Relaxed structures from a DFT study of an adlayer of atomic F on Ni/Si-terminated NiSi(111)

They can include metastable forms and reference structures, such as a clean host or a free molecule. Learned potentials proposed many of the starting structures, and made any amorphous part.

A slab (F18Ni42Si48), relaxed in rev-vdW-DF2 with the first 51 atoms held:
108
Lattice="12.2077 0 0 -3.6401 9.4845 0 0 0 25" pbc="T T F"
Si 10.925 0.632 6
Si 5.643 3.794 6
Si 0.36 6.955 6
Ni 10.224 2.833 6.214
Ni 4.942 5.995 6.214
Ni -0.341 9.156 6.214
Si 5.426 0.475 6.349
Si 0.144 3.637 6.349
Si 7.069 6.798 6.349
Si 1.746 1.488 6.425
Si 8.671 4.65 6.425
Si 3.389 7.811 6.425
Ni 3.874 2.291 6.56
Ni -1.409 5.453 6.56
Ni 5.516 8.614 6.56
Si 8.455 1.331 6.774
Si 3.172 4.492 6.774
Si -2.11 7.654 6.774
Ni 6.365 2.25 7.511
Ni 1.083 5.412 7.511
Ni 8.008 8.573 7.511
Ni -0.119 1.743 7.78
Ni 6.806 4.905 7.78
Ni 1.523 8.066 7.78
Si 9.998 2.662 8.517
Si 4.716 5.824 8.517
Si -0.567 8.985 8.517
Ni 2.372 1.702 8.731
Ni 9.297 4.863 8.731
Ni 4.015 8.025 8.731
Si 6.102 0.357 8.942
Si 4.499 2.505 8.866
Si 0.82 3.518 8.942
Si -0.783 5.667 8.866
Si 7.745 6.68 8.942
Si 6.142 8.828 8.866
Ni 8.229 1.16 9.077
Ni 2.947 4.321 9.077
Ni -2.336 7.483 9.077
Si 0.603 0.2 9.291
Si 7.528 3.361 9.291
Si 2.246 6.522 9.291
Ni 10.721 1.119 10.028
Ni 5.438 4.28 10.028
Ni 0.156 7.441 10.028
Ni 4.236 0.612 10.296
Ni -1.046 3.773 10.296
Ni 5.879 6.934 10.296
Si 2.147 1.531 11.033
Si 9.072 4.692 11.033
Si 3.789 7.854 11.033
Ni 1.421 3.687 11.24
Ni 8.384 6.875 11.22
Ni 6.721 0.573 11.299
Si 5.154 2.371 11.396
Si -0.096 5.547 11.364
Si 6.917 8.643 11.375
Si 8.852 1.337 11.504
Ni 7.335 3.089 11.513
Si 3.512 4.532 11.524
Ni 2.02 6.299 11.508
Si -1.706 7.667 11.507
Ni -3.195 9.447 11.54
Si 6.753 5.351 11.733
Si -0.276 2.23 11.769
Si 1.346 8.51 11.778
Ni 9.869 3.153 12.412
Ni -0.651 9.392 12.475
Ni 4.337 6.348 12.572
Ni 5.171 8.641 12.833
Ni 3.309 2.598 12.857
Ni 5.337 4.167 12.916
Ni -1.839 5.728 12.871
Ni 10.611 0.884 13.004
Ni 0.676 4.956 13.384
Ni 5.81 1.859 13.567
Ni 7.622 8.093 13.574
Si 3.238 9.439 13.567
Si 6.054 6.493 13.96
Ni 1.268 8.52 14.019
Si -1.112 3.885 14.085
Si -0.358 7.001 14.107
Si 1.593 3.085 14.296
Si 8.897 6.505 14.322
Si 2.952 6.933 14.287
F 0.888 1.409 14.389
Si 9.285 0.248 14.684
F 7.988 4.008 14.68
Si 4.207 2.586 14.861
F 2.211 5.55 14.863
Si -3.46 9.36 14.969
Si 7.141 2.692 15.065
F 8.608 1.746 15.448
F 6.016 5.963 15.479
F -2.005 8.853 15.475
F 10.77 3.567 15.624
F -0.589 6.579 15.663
F 3.689 7.256 15.696
F 1.623 3.165 15.911
F 4.256 3.793 15.901
F 8.891 6.18 15.889
F 3.894 1.353 16.077
F 5.708 9.018 16.104
Si 1.109 9.142 16.129
F 11.78 0.501 16.308
F 6.755 2.928 16.588
F 6.081 0.207 16.833
F 0.223 8.618 17.332

A slab (F18Ni42Si48), relaxed in rev-vdW-DF2 with the first 51 atoms held:
108
Lattice="12.2077 0 0 -3.6401 9.4845 0 0 0 25" pbc="T T F"
Si 10.925 0.632 6
Si 5.643 3.794 6
Si 0.36 6.955 6
Ni 10.224 2.833 6.214
Ni 4.942 5.995 6.214
Ni -0.341 9.156 6.214
Si 5.426 0.475 6.349
Si 0.144 3.637 6.349
Si 7.069 6.798 6.349
Si 1.746 1.488 6.425
Si 8.671 4.65 6.425
Si 3.389 7.811 6.425
Ni 3.874 2.291 6.56
Ni -1.409 5.453 6.56
Ni 5.516 8.614 6.56
Si 8.455 1.331 6.774
Si 3.172 4.492 6.774
Si -2.11 7.654 6.774
Ni 6.365 2.25 7.511
Ni 1.083 5.412 7.511
Ni 8.008 8.573 7.511
Ni -0.119 1.743 7.78
Ni 6.806 4.905 7.78
Ni 1.523 8.066 7.78
Si 9.998 2.662 8.517
Si 4.716 5.824 8.517
Si -0.567 8.985 8.517
Ni 2.372 1.702 8.731
Ni 9.297 4.863 8.731
Ni 4.015 8.025 8.731
Si 6.102 0.357 8.942
Si 4.499 2.505 8.866
Si 0.82 3.518 8.942
Si -0.783 5.667 8.866
Si 7.745 6.68 8.942
Si 6.142 8.828 8.866
Ni 8.229 1.16 9.077
Ni 2.947 4.321 9.077
Ni -2.336 7.483 9.077
Si 0.603 0.2 9.291
Si 7.528 3.361 9.291
Si 2.246 6.522 9.291
Ni 10.721 1.119 10.028
Ni 5.438 4.28 10.028
Ni 0.156 7.441 10.028
Ni 4.236 0.612 10.296
Ni -1.046 3.773 10.296
Ni 5.879 6.934 10.296
Si 2.147 1.531 11.033
Si 9.072 4.692 11.033
Si 3.789 7.854 11.033
Ni 8.349 6.839 11.218
Ni 6.746 0.572 11.29
Ni 1.353 3.717 11.299
Si 3.545 4.412 11.432
Si -0.201 5.573 11.426
Si -1.749 7.6 11.423
Si 5.279 2.372 11.46
Ni -3.197 9.438 11.55
Si 8.914 1.322 11.584
Si -0.302 2.169 11.64
Ni 7.355 3.175 11.62
Ni 2.016 6.282 11.578
Si 1.392 8.484 11.679
Si 6.941 8.649 11.668
Si 6.544 5.432 11.856
Ni -0.663 9.318 12.353
Ni 9.796 3.189 12.504
Ni 4.401 6.172 12.487
Ni 3.449 2.496 12.621
Ni 5.099 8.802 12.739
Ni -1.895 5.909 13.098
Ni 5.529 3.808 13.438
Ni 0.612 5.14 13.438
Si 6.062 0.306 13.483
Ni 11.233 1.163 13.472
Si 0.6 2.983 13.692
Si 7.929 4.083 13.733
Ni 1.005 8.021 13.757
Si 2.627 5.922 13.926
Si -1.466 8.067 14.045
Ni 6.361 6.081 14.086
F 2.092 2.437 14.162
F 3.72 9.056 14.232
Ni 7.229 8.451 14.27
Si 8.572 6.434 14.406
Si 5.309 2.041 14.876
Si -0.86 4.967 15.039
F 2.394 7.125 15.061
F 8.079 3.509 15.23
F -0.329 7.929 15.308
Si 10.148 0.876 15.375
Si 5.105 4.792 15.363
Si -3.098 9.122 15.398
F 3.902 1.556 15.493
F 3.4 4.944 15.499
F 8.614 1.127 15.643
F 10.614 3.659 15.631
F 0.964 1.136 15.818
F 8.981 6.025 15.937
Si 6.056 7.343 15.885
F 6.225 1.936 16.184
F -0.454 5.676 16.405
F 4.648 7.899 16.401
F 10.761 1.116 16.829
F -2.978 8.437 16.839
F 5.364 4.412 16.891
F 6.836 7.094 17.248

A slab (F18Ni42Si48), relaxed in rev-vdW-DF2 with the first 51 atoms held:
108
Lattice="12.2077 0 0 -3.6401 9.4845 0 0 0 25" pbc="T T F"
Si 10.925 0.632 6
Si 5.643 3.794 6
Si 0.36 6.955 6
Ni 10.224 2.833 6.214
Ni 4.942 5.995 6.214
Ni -0.341 9.156 6.214
Si 5.426 0.475 6.349
Si 0.144 3.637 6.349
Si 7.069 6.798 6.349
Si 1.746 1.488 6.425
Si 8.671 4.65 6.425
Si 3.389 7.811 6.425
Ni 3.874 2.291 6.56
Ni -1.409 5.453 6.56
Ni 5.516 8.614 6.56
Si 8.455 1.331 6.774
Si 3.172 4.492 6.774
Si -2.11 7.654 6.774
Ni 6.365 2.25 7.511
Ni 1.083 5.412 7.511
Ni 8.008 8.573 7.511
Ni -0.119 1.743 7.78
Ni 6.806 4.905 7.78
Ni 1.523 8.066 7.78
Si 9.998 2.662 8.517
Si 4.716 5.824 8.517
Si -0.567 8.985 8.517
Ni 2.372 1.702 8.731
Ni 9.297 4.863 8.731
Ni 4.015 8.025 8.731
Si 6.102 0.357 8.942
Si 4.499 2.505 8.866
Si 0.82 3.518 8.942
Si -0.783 5.667 8.866
Si 7.745 6.68 8.942
Si 6.142 8.828 8.866
Ni 8.229 1.16 9.077
Ni 2.947 4.321 9.077
Ni -2.336 7.483 9.077
Si 0.603 0.2 9.291
Si 7.528 3.361 9.291
Si 2.246 6.522 9.291
Ni 10.721 1.119 10.028
Ni 5.438 4.28 10.028
Ni 0.156 7.441 10.028
Ni 4.236 0.612 10.296
Ni -1.046 3.773 10.296
Ni 5.879 6.934 10.296
Si 2.147 1.531 11.033
Si 9.072 4.692 11.033
Si 3.789 7.854 11.033
Ni 6.696 0.563 11.176
Ni 1.437 3.715 11.227
Ni 8.328 6.854 11.281
Si 5.174 2.407 11.352
Si -0.037 5.45 11.429
Si 6.806 8.715 11.408
Si 8.811 1.255 11.477
Ni 7.345 3.112 11.493
Ni 2.092 6.28 11.519
Si -1.747 7.615 11.542
Ni -3.223 9.434 11.517
Si -0.23 2.193 11.626
Si 3.556 4.495 11.562
Si 6.64 5.366 11.833
Si 1.44 8.561 11.82
Ni 9.884 3.002 12.305
Ni 4.598 6.287 12.433
Ni 2.817 0 12.653
Ni 0.062 7.187 12.846
Ni 3.126 2.647 12.876
Ni 4.921 8.879 12.901
Ni -1.774 5.521 13.012
Ni 5.404 3.88 13.129
Ni 5.197 1.067 13.198
Ni 7.764 8.308 13.453
Ni 11.658 1.399 13.603
Ni 0.805 4.913 13.659
Si 5.965 7.105 13.984
Si -1.186 3.493 14.146
Si -2.574 9.458 14.107
Si 6.979 0.27 14.22
Si 1.283 2.724 14.231
Si 8.869 6.607 14.35
Si 9.922 0.333 14.4
F 8.089 4.801 14.456
Si 0.411 9.242 14.557
Si 4.219 2.957 14.748
F 3.316 6.633 14.711
F 7.737 2.372 14.844
Si 6.828 3.743 14.809
Si -0.654 6.058 14.925
Si 2.238 5.543 15.208
F 1.396 8.111 15.197
F 5.808 6.645 15.517
F 10.295 3.263 15.57
F -0.925 7.51 15.611
F 3.498 4.389 15.651
F -2.594 9.403 15.719
F 7.039 0.078 15.806
F 3.48 0.395 15.902
F 1.47 2.635 15.856
F 9.66 0.387 15.973
F 8.809 6.586 15.957
F 4.728 2.425 16.165
F 6.687 4.112 16.346
F -0.722 5.269 16.32
F 1.899 5.909 16.714

A slab (F18Ni42Si48), relaxed in rev-vdW-DF2 with the first 51 atoms held:
108
Lattice="12.2077 0 0 -3.6401 9.4845 0 0 0 25" pbc="T T F"
Si 10.925 0.632 6
Si 5.643 3.794 6
Si 0.36 6.955 6
Ni 10.224 2.833 6.214
Ni 4.942 5.995 6.214
Ni -0.341 9.156 6.214
Si 5.426 0.475 6.349
Si 0.144 3.637 6.349
Si 7.069 6.798 6.349
Si 1.746 1.488 6.425
Si 8.671 4.65 6.425
Si 3.389 7.811 6.425
Ni 3.874 2.291 6.56
Ni -1.409 5.453 6.56
Ni 5.516 8.614 6.56
Si 8.455 1.331 6.774
Si 3.172 4.492 6.774
Si -2.11 7.654 6.774
Ni 6.365 2.25 7.511
Ni 1.083 5.412 7.511
Ni 8.008 8.573 7.511
Ni -0.119 1.743 7.78
Ni 6.806 4.905 7.78
Ni 1.523 8.066 7.78
Si 9.998 2.662 8.517
Si 4.716 5.824 8.517
Si -0.567 8.985 8.517
Ni 2.372 1.702 8.731
Ni 9.297 4.863 8.731
Ni 4.015 8.025 8.731
Si 6.102 0.357 8.942
Si 4.499 2.505 8.866
Si 0.82 3.518 8.942
Si -0.783 5.667 8.866
Si 7.745 6.68 8.942
Si 6.142 8.828 8.866
Ni 8.229 1.16 9.077
Ni 2.947 4.321 9.077
Ni -2.336 7.483 9.077
Si 0.603 0.2 9.291
Si 7.528 3.361 9.291
Si 2.246 6.522 9.291
Ni 10.721 1.119 10.028
Ni 5.438 4.28 10.028
Ni 0.156 7.441 10.028
Ni 4.236 0.612 10.296
Ni -1.046 3.773 10.296
Ni 5.879 6.934 10.296
Si 2.147 1.531 11.033
Si 9.072 4.692 11.033
Si 3.789 7.854 11.033
Ni 1.397 3.745 11.226
Ni 6.701 0.539 11.251
Ni 8.356 6.899 11.255
Si 3.52 4.497 11.402
Si -0.113 5.57 11.434
Si 6.897 8.706 11.373
Si 8.815 1.314 11.456
Ni 7.338 3.129 11.528
Ni 2.058 6.349 11.525
Si -1.714 7.619 11.548
Ni -3.189 9.458 11.532
Si 5.203 2.359 11.598
Si -0.255 2.165 11.704
Si 6.69 5.332 11.717
Si 1.287 8.516 11.805
Ni 4.613 6.195 12.43
Ni 9.907 3.005 12.513
Ni -0.777 9.432 12.491
Ni 5.039 8.745 12.71
Ni 3.18 2.609 12.822
Ni -2.021 5.711 12.874
Ni 0.792 5.425 13.469
Ni 7.58 8.566 13.61
Si 3.06 9.155 13.688
Si 9.78 0.937 13.829
Ni -0.271 1.648 13.799
Ni 5.438 2.57 13.883
Si 4.239 4.452 13.878
Ni 6.438 4.964 13.883
Ni 1.022 8.303 14.019
Si 1.379 3.277 14.085
Si -1.009 4.024 14.13
Si 8.315 6.313 14.147
Si 5.855 7.163 14.186
Si 3.829 0.912 14.319
F 6.85 1.17 14.443
Si -0.673 6.915 14.397
F 3.477 5 15.182
F 9.253 1.155 15.326
Si 8.394 9.056 15.632
F 1.612 3.262 15.678
F -1.38 3.88 15.678
F 8.652 6.25 15.74
F 5.283 7.329 15.67
F 3.292 1.186 15.797
F -2.249 8.742 15.783
F -0.134 1.213 15.858
F -0.975 6.548 15.927
Si 6.678 4.075 15.969
F 5.676 2.806 16.231
Si 1.631 8.02 16.208
F 8.122 3.477 16.255
F 3.02 8.776 16.504
F 1.869 6.492 16.584
F 7.639 8.56 16.929
F 6.316 5.088 17.135
F 0.609 8.595 17.279
